Relaxed structures: Fd-3m Si(111) on Pnma BaBr2(101)

10 cells of Si(111) on 2 of BaBr2(101), with [2-31] along [010]; the film is strained by +3.9% and −3.9% in the plane and +0.1% along its normal. The learned potential PET-MAD placed the film on the substrate, for up to three pairs of terminations. DFT then relaxed up to 6 Å on each side of the interface, with the rest of the substrate held and the rest of the film rigid, and the same atoms of each slab alone.

The interface (Ba24Br48H10Si160), relaxed in r2SCAN+rVV10:
242
Lattice="-9.8784 0 0 -4.9392 -12.8996 0 0 0 60.48" pbc="T T F"
Br -11.106 -11.417 7.506
Br -6.167 -11.417 7.506
Br -8.648 -6.534 8.775
Br -3.709 -6.534 8.775
Ba -11.118 -8.58 8.911
Ba -6.179 -8.58 8.911
Br -11.115 -3.313 9.807
Br -6.176 -3.313 9.807
Ba -6.176 -0.098 10.211
Ba -1.236 -0.098 10.211
Br -13.582 -10.346 10.264
Br -8.643 -10.346 10.264
Ba -8.645 -4.583 11.601
Ba -3.706 -4.583 11.601
Br -11.115 -7.34 11.889
Br -6.176 -7.34 11.889
Br -8.643 -1.176 12.14
Br -3.704 -1.176 12.14
Br -11.113 -11.205 12.856
Br -6.174 -11.205 12.856
Ba -8.647 -9.202 13.413
Ba -3.707 -9.202 13.413
Br -11.113 -3.712 13.67
Br -6.174 -3.712 13.67
Br -8.644 -6.292 14.61
Br -3.704 -6.292 14.61
Ba -6.174 -0.781 14.98
Ba -1.235 -0.781 14.98
Br -13.583 -11.677 15.495
Br -8.644 -11.677 15.495
Br -11.113 -8.789 16.051
Br -6.174 -8.789 16.051
Br -8.644 -2.635 16.407
Br -3.704 -2.635 16.407
Ba -11.113 -5.419 16.485
Ba -6.174 -5.419 16.485
Ba -13.583 -9.851 18.135
Ba -8.644 -9.851 18.135
Br -11.113 -12.634 18.214
Br -6.174 -12.634 18.214
Br -8.644 -6.48 18.57
Br -3.704 -6.48 18.57
Br -11.113 -3.593 19.126
Br -6.174 -3.593 19.126
Ba -8.644 -1.589 19.64
Ba -3.704 -1.589 19.64
Br -11.113 -8.977 20.011
Br -6.174 -8.977 20.011
Br -13.583 -11.557 20.95
Br -8.644 -11.557 20.95
Ba -6.268 -6.056 21.235
Ba -11.097 -6.033 21.295
Br -3.755 -4.113 21.883
Br -8.655 -3.984 21.87
Br -1.101 -1.136 22.271
Br -6.129 -1.217 22.536
Br -3.578 -8.002 22.797
Ba -11.157 -10.734 22.909
Br -8.88 -8.032 22.87
Ba -6.149 -10.666 22.992
Ba -3.413 -1.91 24.183
Br -6.472 -5.193 24.379
Br -11.05 -4.846 24.522
Br -13.585 -12.014 24.693
Br -8.714 -11.731 24.865
Ba -8.315 -2.336 24.896
Br -6.161 -8.869 25.683
Ba -3.797 -6.57 25.731
Ba -8.766 -6.868 25.958
Br -11.724 -9.243 26.452
Br -1.19 -1.555 26.553
Br -4.787 -3.315 26.654
Si -7.598 -0.647 28.325
Si -8.129 -4.381 28.41
Si -11.593 -5.729 28.494
Si -5.195 -6.908 28.664
Si -12.008 -9.527 28.833
Si -8.619 -8.256 28.854
Si -1.162 -1.874 28.923
Si -9.127 -12.153 29.022
Si -4.707 -3.199 29.04
Si -5.589 -10.899 29.058
Si -11.375 -11.781 29.384
Si -4.353 -8.996 29.41
Si -10.229 -4.059 29.422
Si -7.79 -10.35 29.481
Si -7.327 -6.424 29.455
Si -6.93 -2.654 29.483
Si -3.354 -1.375 29.549
Si -9.6 -0.127 29.475
Si -10.756 -7.707 29.566
Si -3.77 -5.317 29.577
Si -11.268 -11.685 31.793
Si -4.341 -9.101 31.818
Si -7.319 -6.492 31.816
Si -10.271 -3.934 31.798
Si -6.83 -2.663 31.835
Si -7.8 -10.394 31.883
Si -10.775 -7.798 31.9
Si -3.849 -5.222 31.906
Si -3.358 -1.367 31.916
Si -9.752 -0.071 31.854
Si -6.971 -12.493 32.634
Si -13.406 -11.192 32.629
Si -9.971 -9.919 32.619
Si -6.494 -8.596 32.604
Si -9.459 -6.022 32.635
Si -6.011 -4.746 32.645
Si -8.969 -2.187 32.64
Si -5.535 -0.884 32.623
Si -3.05 -7.33 32.652
Si -2.52 -3.473 32.653
Si -6.993 -12.482 34.989
Si -13.414 -11.191 34.989
Si -9.957 -9.902 34.989
Si -6.499 -8.612 34.989
Si -3.042 -7.322 34.989
Si -9.463 -6.032 34.989
Si -6.005 -4.742 34.989
Si -2.548 -3.452 34.989
Si -8.969 -2.162 34.989
Si -5.511 -0.872 34.989
Si -9.142 -12.009 35.774
Si -5.685 -10.719 35.774
Si -12.106 -9.43 35.774
Si -8.648 -8.139 35.774
Si -5.191 -6.849 35.774
Si -11.612 -5.56 35.774
Si -8.154 -4.27 35.774
Si -4.697 -2.98 35.774
Si -1.239 -1.69 35.774
Si -7.66 -0.4 35.774
Si -9.133 -12.051 38.127
Si -5.676 -10.761 38.127
Si -12.097 -9.472 38.127
Si -8.639 -8.182 38.127
Si -5.182 -6.892 38.127
Si -11.603 -5.602 38.127
Si -8.146 -4.312 38.127
Si -4.688 -3.022 38.127
Si -1.231 -1.732 38.127
Si -7.652 -0.442 38.127
Si -14.74 -12.869 38.912
Si -11.283 -11.579 38.912
Si -7.825 -10.289 38.912
Si -4.368 -8.999 38.912
Si -10.789 -7.71 38.912
Si -7.331 -6.42 38.912
Si -3.874 -5.13 38.912
Si -10.295 -3.84 38.912
Si -6.837 -2.55 38.912
Si -3.38 -1.26 38.912
Si -11.274 -11.621 41.265
Si -7.816 -10.331 41.265
Si -4.359 -9.042 41.265
Si -10.78 -7.752 41.265
Si -7.322 -6.462 41.265
Si -3.865 -5.172 41.265
Si -10.286 -3.882 41.265
Si -6.828 -2.592 41.265
Si -3.371 -1.302 41.265
Si -9.792 -0.012 41.265
Si -7.002 -12.439 42.05
Si -13.423 -11.149 42.05
Si -9.965 -9.859 42.05
Si -6.508 -8.569 42.05
Si -3.05 -7.279 42.05
Si -9.471 -5.99 42.05
Si -6.014 -4.7 42.05
Si -2.557 -3.41 42.05
Si -8.977 -2.12 42.05
Si -5.52 -0.83 42.05
Si -6.993 -12.482 44.403
Si -13.414 -11.191 44.403
Si -9.957 -9.902 44.403
Si -6.499 -8.612 44.403
Si -3.042 -7.322 44.403
Si -9.463 -6.032 44.403
Si -6.005 -4.742 44.403
Si -2.548 -3.452 44.403
Si -8.969 -2.162 44.403
Si -5.511 -0.872 44.403
Si -9.142 -12.009 45.188
Si -5.685 -10.719 45.188
Si -12.106 -9.43 45.188
Si -8.648 -8.139 45.188
Si -5.191 -6.849 45.188
Si -11.612 -5.56 45.188
Si -8.154 -4.27 45.188
Si -4.697 -2.98 45.188
Si -1.239 -1.69 45.188
Si -7.66 -0.4 45.188
Si -9.141 -11.992 47.536
Si -5.684 -10.703 47.536
Si -12.105 -9.412 47.536
Si -8.647 -8.122 47.536
Si -5.19 -6.833 47.536
Si -11.611 -5.543 47.536
Si -8.153 -4.253 47.536
Si -4.696 -2.963 47.536
Si -1.239 -1.673 47.536
Si -7.66 -0.383 47.536
Si -14.75 -12.803 48.317
Si -11.293 -11.513 48.317
Si -7.835 -10.223 48.317
Si -4.378 -8.934 48.317
Si -10.799 -7.644 48.317
Si -7.341 -6.354 48.317
Si -3.884 -5.064 48.317
Si -10.305 -3.774 48.317
Si -6.848 -2.484 48.317
Si -3.39 -1.194 48.317
Si -14.755 -12.809 50.664
Si -11.298 -11.519 50.664
Si -7.84 -10.229 50.664
Si -4.383 -8.939 50.664
Si -10.804 -7.649 50.664
Si -7.346 -6.359 50.664
Si -3.889 -5.069 50.664
Si -10.31 -3.779 50.664
Si -6.852 -2.489 50.664
Si -3.395 -1.199 50.664
Si -7.027 -12.329 51.419
Si -13.448 -11.039 51.419
Si -9.991 -9.749 51.419
Si -6.533 -8.459 51.419
Si -3.076 -7.169 51.419
Si -9.497 -5.879 51.419
Si -6.039 -4.589 51.419
Si -2.582 -3.299 51.419
Si -9.003 -2.009 51.419
Si -5.545 -0.719 51.419
H -7.029 -12.318 52.915
H -13.45 -11.028 52.915
H -9.992 -9.738 52.915
H -6.535 -8.448 52.915
H -3.077 -7.158 52.915
H -9.498 -5.868 52.915
H -6.041 -4.578 52.915
H -2.583 -3.288 52.915
H -9.004 -1.998 52.915
H -5.547 -0.708 52.915

The strained slab of Fd-3m Si(111) alone (H10Si160), relaxed in r2SCAN+rVV10:
170
Lattice="-9.8784 0 0 -4.9392 -12.8996 0 0 0 38.4" pbc="T T F"
Si -9.098 -12.21 7.195
Si -5.64 -10.92 7.195
Si -12.061 -9.63 7.195
Si -8.604 -8.34 7.195
Si -5.146 -7.05 7.193
Si -11.566 -5.76 7.192
Si -8.109 -4.47 7.195
Si -4.651 -3.18 7.194
Si -1.194 -1.889 7.193
Si -7.616 -0.601 7.194
Si -11.251 -11.727 7.806
Si -7.794 -10.437 7.806
Si -4.336 -9.147 7.806
Si -10.758 -7.857 7.806
Si -7.299 -6.567 7.805
Si -3.841 -5.277 7.805
Si -10.263 -3.986 7.805
Si -6.805 -2.697 7.806
Si -3.348 -1.407 7.806
Si -9.769 -0.117 7.805
Si -11.276 -11.651 10.182
Si -7.819 -10.361 10.182
Si -4.362 -9.072 10.182
Si -10.782 -7.781 10.182
Si -7.325 -6.491 10.182
Si -3.867 -5.201 10.182
Si -10.288 -3.911 10.181
Si -6.83 -2.621 10.182
Si -3.373 -1.331 10.182
Si -9.794 -0.041 10.182
Si -7.007 -12.462 10.951
Si -13.428 -11.172 10.951
Si -9.971 -9.882 10.951
Si -6.514 -8.592 10.951
Si -3.056 -7.302 10.951
Si -9.476 -6.012 10.952
Si -6.019 -4.723 10.951
Si -2.561 -3.432 10.951
Si -8.982 -2.143 10.951
Si -5.525 -0.852 10.951
Si -7.007 -12.471 13.312
Si -13.428 -11.181 13.312
Si -9.971 -9.891 13.312
Si -6.513 -8.601 13.312
Si -3.056 -7.311 13.312
Si -9.477 -6.021 13.312
Si -6.019 -4.731 13.312
Si -2.562 -3.441 13.312
Si -8.983 -2.151 13.312
Si -5.525 -0.861 13.312
Si -9.156 -11.999 14.098
Si -5.699 -10.709 14.098
Si -12.12 -9.419 14.098
Si -8.662 -8.129 14.098
Si -5.205 -6.839 14.098
Si -11.626 -5.549 14.098
Si -8.168 -4.259 14.098
Si -4.711 -2.969 14.098
Si -1.254 -1.679 14.098
Si -7.674 -0.389 14.098
Si -9.148 -12.041 16.45
Si -5.69 -10.751 16.45
Si -12.111 -9.461 16.45
Si -8.653 -8.171 16.45
Si -5.196 -6.881 16.45
Si -11.617 -5.591 16.45
Si -8.16 -4.301 16.45
Si -4.702 -3.011 16.45
Si -1.245 -1.721 16.45
Si -7.666 -0.431 16.45
Si -14.754 -12.859 17.236
Si -11.297 -11.569 17.236
Si -7.839 -10.279 17.236
Si -4.382 -8.989 17.236
Si -10.803 -7.699 17.236
Si -7.345 -6.409 17.236
Si -3.888 -5.119 17.236
Si -10.309 -3.829 17.236
Si -6.851 -2.539 17.236
Si -3.394 -1.249 17.236
Si -11.288 -11.611 19.588
Si -7.83 -10.321 19.588
Si -4.373 -9.031 19.588
Si -10.794 -7.741 19.588
Si -7.336 -6.451 19.588
Si -3.879 -5.161 19.588
Si -10.3 -3.871 19.588
Si -6.843 -2.581 19.588
Si -3.385 -1.291 19.588
Si -9.806 -0.001 19.588
Si -7.016 -12.429 20.374
Si -13.437 -11.139 20.374
Si -9.979 -9.849 20.374
Si -6.522 -8.559 20.374
Si -3.065 -7.269 20.374
Si -9.485 -5.979 20.374
Si -6.028 -4.689 20.374
Si -2.571 -3.399 20.374
Si -8.992 -2.109 20.374
Si -5.534 -0.819 20.374
Si -7.007 -12.471 22.726
Si -13.428 -11.181 22.726
Si -9.971 -9.891 22.726
Si -6.513 -8.601 22.726
Si -3.056 -7.311 22.726
Si -9.477 -6.021 22.726
Si -6.019 -4.731 22.726
Si -2.562 -3.441 22.726
Si -8.983 -2.151 22.726
Si -5.525 -0.861 22.726
Si -9.156 -11.999 23.512
Si -5.699 -10.709 23.512
Si -12.12 -9.419 23.512
Si -8.662 -8.129 23.512
Si -5.205 -6.839 23.512
Si -11.626 -5.549 23.512
Si -8.168 -4.259 23.512
Si -4.711 -2.969 23.512
Si -1.254 -1.679 23.512
Si -7.674 -0.389 23.512
Si -9.155 -11.982 25.859
Si -5.698 -10.692 25.859
Si -12.119 -9.402 25.859
Si -8.662 -8.112 25.859
Si -5.204 -6.822 25.859
Si -11.625 -5.532 25.859
Si -8.168 -4.242 25.859
Si -4.71 -2.952 25.859
Si -1.253 -1.662 25.859
Si -7.674 -0.372 25.859
Si -14.764 -12.793 26.64
Si -11.307 -11.503 26.64
Si -7.849 -10.213 26.64
Si -4.392 -8.923 26.64
Si -10.813 -7.633 26.64
Si -7.356 -6.343 26.64
Si -3.898 -5.053 26.64
Si -10.319 -3.763 26.64
Si -6.862 -2.473 26.64
Si -3.404 -1.183 26.64
Si -14.769 -12.798 28.988
Si -11.312 -11.508 28.988
Si -7.854 -10.218 28.988
Si -4.397 -8.928 28.988
Si -10.818 -7.638 28.988
Si -7.36 -6.348 28.988
Si -3.903 -5.058 28.988
Si -10.324 -3.768 28.988
Si -6.866 -2.478 28.988
Si -3.409 -1.188 28.988
Si -7.041 -12.318 29.743
Si -13.462 -11.028 29.743
Si -10.005 -9.738 29.743
Si -6.547 -8.448 29.743
Si -3.09 -7.158 29.743
Si -9.511 -5.868 29.743
Si -6.053 -4.579 29.743
Si -2.596 -3.289 29.743
Si -9.017 -1.999 29.743
Si -5.559 -0.709 29.743
H -7.043 -12.307 31.238
H -13.464 -11.017 31.238
H -10.006 -9.727 31.238
H -6.549 -8.437 31.238
H -3.092 -7.147 31.238
H -9.512 -5.857 31.238
H -6.055 -4.567 31.238
H -2.598 -3.277 31.238
H -9.018 -1.988 31.238
H -5.561 -0.698 31.238

The interface (Ba24Br48H10Si160), relaxed in r2SCAN+rVV10:
242
Lattice="-9.8784 0 0 -4.9392 -12.8996 0 0 0 60.48" pbc="T T F"
Br -11.111 -11.892 7.017
Br -6.172 -11.892 7.017
Ba -13.584 -12.625 8.812
Ba -8.644 -12.625 8.812
Br -6.181 -2.341 9.18
Br -1.242 -2.341 9.18
Br -11.118 -6.22 9.92
Br -6.179 -6.22 9.92
Ba -8.653 -4.087 10.589
Ba -3.714 -4.087 10.589
Br -11.114 -11.245 10.809
Br -6.175 -11.245 10.809
Br -8.643 -1.079 11.877
Br -3.704 -1.079 11.877
Ba -11.113 -8.446 12.331
Ba -6.174 -8.446 12.331
Br -8.644 -6.477 12.761
Br -3.704 -6.477 12.761
Br -11.112 -3.574 13.332
Br -6.173 -3.574 13.332
Br -13.581 -10.281 13.687
Br -8.642 -10.281 13.687
Ba -6.174 -0.153 13.733
Ba -1.235 -0.153 13.733
Ba -8.644 -4.586 15.383
Ba -3.704 -4.586 15.383
Br -11.113 -7.369 15.462
Br -6.174 -7.369 15.462
Br -8.644 -1.215 15.818
Br -3.704 -1.215 15.818
Br -11.113 -11.227 16.374
Br -6.174 -11.227 16.374
Ba -8.644 -9.223 16.888
Ba -3.704 -9.223 16.888
Br -11.113 -3.712 17.258
Br -6.174 -3.712 17.258
Br -8.644 -6.292 18.198
Br -3.704 -6.292 18.198
Ba -6.174 -0.781 18.568
Ba -1.235 -0.781 18.568
Br -13.583 -11.677 19.083
Br -8.644 -11.677 19.083
Br -11.113 -8.789 19.639
Br -6.174 -8.789 19.639
Br -8.644 -2.635 19.994
Br -3.704 -2.635 19.994
Ba -11.113 -5.419 20.073
Ba -6.174 -5.419 20.073
Ba -13.636 -9.845 21.714
Ba -8.638 -9.605 21.713
Br -6.135 -12.781 21.752
Br -11.188 -12.735 21.893
Br -3.682 -6.448 21.958
Br -8.674 -6.382 22.098
Br -11.178 -3.722 22.873
Br -6.185 -3.688 22.934
Ba -8.704 -1.74 23.144
Ba -3.708 -1.718 23.154
Br -11.297 -8.829 23.608
Br -6.021 -8.634 23.615
Br -8.498 -11.581 24.237
Br -13.806 -11.753 24.588
Ba -11.111 -5.987 25.396
Ba -6.393 -5.724 25.509
Br -8.903 -3.715 25.796
Br -3.681 -3.905 25.905
Ba -11.075 -10.902 26.025
Br -8.687 -8.084 25.982
Ba -6.253 -10.298 26.36
Br -3.862 -7.854 26.944
Br -6.418 -1.192 26.972
Br -2.821 -0.17 27.162
Si -14.227 -11.525 28.947
Si -10.295 -6.437 28.884
Si -6.811 -5.183 28.902
Si -10.769 -10.23 29.121
Si -7.336 -9.004 29.262
Si -6.321 -1.229 29.34
Si -7.786 -12.834 29.491
Si -3.873 -7.752 29.456
Si -3.407 -3.877 29.625
Si -9.707 -2.594 29.588
Si -9.5 -8.467 29.943
Si -8.932 -4.794 29.857
Si -8.513 -0.66 29.946
Si -9.993 -12.29 30.036
Si -6.39 -11.049 30.039
Si -12.906 -9.907 30.011
Si -6.075 -7.196 29.982
Si -2.434 -5.99 29.983
Si -5.643 -3.446 29.956
Si -2.033 -2.089 30.071
Si -9.478 -8.493 32.299
Si -6.019 -7.228 32.345
Si -8.979 -4.641 32.27
Si -5.541 -3.365 32.343
Si -8.487 -0.77 32.338
Si -9.976 -12.387 32.384
Si -6.515 -11.095 32.381
Si -12.948 -9.794 32.357
Si -2.574 -5.944 32.365
Si -2.07 -2.099 32.449
Si -12.133 -11.894 33.141
Si -8.674 -10.594 33.127
Si -5.211 -9.323 33.149
Si -11.619 -8.047 33.138
Si -8.173 -6.745 33.12
Si -4.726 -5.46 33.136
Si -11.113 -4.202 33.136
Si -7.699 -2.881 33.119
Si -4.245 -1.596 33.14
Si -0.753 -0.298 33.141
Si -12.126 -11.898 35.489
Si -8.668 -10.608 35.489
Si -5.211 -9.318 35.489
Si -11.632 -8.028 35.489
Si -8.174 -6.738 35.489
Si -4.717 -5.448 35.489
Si -11.138 -4.158 35.489
Si -7.68 -2.868 35.489
Si -4.223 -1.578 35.489
Si -0.765 -0.288 35.489
Si -7.854 -12.716 36.275
Si -4.396 -11.426 36.275
Si -10.817 -10.136 36.275
Si -7.36 -8.846 36.275
Si -3.902 -7.556 36.275
Si -10.323 -6.266 36.275
Si -6.866 -4.976 36.275
Si -3.409 -3.686 36.275
Si -9.829 -2.396 36.275
Si -6.372 -1.106 36.275
Si -7.845 -12.758 38.627
Si -14.266 -11.468 38.627
Si -10.809 -10.178 38.627
Si -7.351 -8.888 38.627
Si -3.894 -7.598 38.627
Si -10.315 -6.308 38.627
Si -6.857 -5.018 38.627
Si -3.4 -3.728 38.627
Si -9.821 -2.438 38.627
Si -6.363 -1.148 38.627
Si -9.994 -12.286 39.413
Si -6.537 -10.996 39.413
Si -12.958 -9.706 39.413
Si -9.5 -8.416 39.413
Si -6.043 -7.126 39.413
Si -2.585 -5.836 39.413
Si -9.006 -4.546 39.413
Si -5.549 -3.256 39.413
Si -2.091 -1.966 39.413
Si -8.512 -0.676 39.413
Si -9.985 -12.328 41.765
Si -6.528 -11.038 41.765
Si -12.949 -9.748 41.765
Si -9.491 -8.458 41.765
Si -6.034 -7.168 41.765
Si -2.576 -5.878 41.765
Si -8.998 -4.588 41.765
Si -5.54 -3.298 41.765
Si -2.083 -2.008 41.765
Si -8.504 -0.718 41.765
Si -12.134 -11.856 42.551
Si -8.677 -10.566 42.551
Si -5.22 -9.276 42.551
Si -11.64 -7.986 42.551
Si -8.183 -6.696 42.551
Si -4.726 -5.406 42.551
Si -11.147 -4.116 42.551
Si -7.689 -2.826 42.551
Si -4.232 -1.536 42.551
Si -0.774 -0.246 42.551
Si -12.126 -11.898 44.903
Si -8.668 -10.608 44.903
Si -5.211 -9.318 44.903
Si -11.632 -8.028 44.903
Si -8.174 -6.738 44.903
Si -4.717 -5.448 44.903
Si -11.138 -4.158 44.903
Si -7.68 -2.868 44.903
Si -4.223 -1.578 44.903
Si -0.765 -0.288 44.903
Si -7.854 -12.716 45.689
Si -4.396 -11.426 45.689
Si -10.817 -10.136 45.689
Si -7.36 -8.846 45.689
Si -3.902 -7.556 45.689
Si -10.323 -6.266 45.689
Si -6.866 -4.976 45.689
Si -3.409 -3.686 45.689
Si -9.829 -2.396 45.689
Si -6.372 -1.106 45.689
Si -7.853 -12.699 48.037
Si -4.396 -11.409 48.037
Si -10.816 -10.119 48.037
Si -7.359 -8.829 48.037
Si -3.902 -7.539 48.037
Si -10.323 -6.249 48.037
Si -6.865 -4.959 48.037
Si -3.408 -3.669 48.037
Si -9.829 -2.379 48.037
Si -6.371 -1.089 48.037
Si -10.004 -12.22 48.818
Si -6.547 -10.93 48.818
Si -12.968 -9.64 48.818
Si -9.511 -8.35 48.818
Si -6.053 -7.06 48.818
Si -2.596 -5.77 48.818
Si -9.017 -4.48 48.818
Si -5.559 -3.19 48.818
Si -2.102 -1.9 48.818
Si -8.523 -0.61 48.818
Si -10.009 -12.225 51.165
Si -6.552 -10.935 51.165
Si -12.973 -9.645 51.165
Si -9.515 -8.355 51.165
Si -6.058 -7.065 51.165
Si -2.6 -5.775 51.165
Si -9.021 -4.486 51.165
Si -5.564 -3.196 51.165
Si -2.107 -1.905 51.165
Si -8.527 -0.616 51.165
Si -12.16 -11.746 51.92
Si -8.702 -10.456 51.92
Si -5.245 -9.166 51.92
Si -11.666 -7.876 51.92
Si -8.208 -6.586 51.92
Si -4.751 -5.296 51.92
Si -11.172 -4.006 51.92
Si -7.714 -2.716 51.92
Si -4.257 -1.426 51.92
Si -0.8 -0.136 51.92
H -12.161 -11.735 53.416
H -8.704 -10.445 53.416
H -5.247 -9.155 53.416
H -11.667 -7.865 53.416
H -8.21 -6.575 53.416
H -4.753 -5.285 53.416
H -11.174 -3.995 53.416
H -7.716 -2.705 53.416
H -4.259 -1.415 53.416
H -0.801 -0.125 53.416
